Relaxed point defects in Rh3Ga2Ge5 (Fmm2)

Each is one defect in a periodic cell, named by the atoms that it adds and removes. Nearby atoms may have rearranged, and its site needn't be the most stable one. Unless it was free, the lattice is the bulk crystal's, which may come from another functional.

One interstitial H atom (Ga4Ge10HRh6), relaxed in r2SCAN with the lattice free:
21
Lattice="6.1668 -4.3679 -0.0161 0.0217 -4.3602 -6.1044 0.0255 4.3805 -6.1191" pbc="T T T"
Ge 6.184 -2.973 -10.242
Rh 2.11 -0.039 -10.231
Ga 3.094 -2.219 -9.214
Rh 4.101 -0.038 -8.269
Ge 6.173 -1.488 -8.168
Ga 4.881 -4.384 -7.859
Ga 1.588 -0.049 -7.678
H 3.272 -4.669 -7.11
Ge 4.126 -1.503 -6.195
Ge 4.128 1.407 -6.186
Rh 6.154 -5.795 -6.1
Rh 6.15 -3.031 -6.101
Ge 1.996 -2.92 -6.138
Ge 1.992 2.809 -6.113
Ge 4.578 -4.418 -4.633
Ge 1.557 -0.041 -4.61
Ge 6.146 -1.476 -4.108
Rh 4.039 -0.047 -4.122
Ga 3.071 -2.245 -3.133
Ge 6.148 -2.974 -2.059
Rh 2.072 -0.056 -2.132
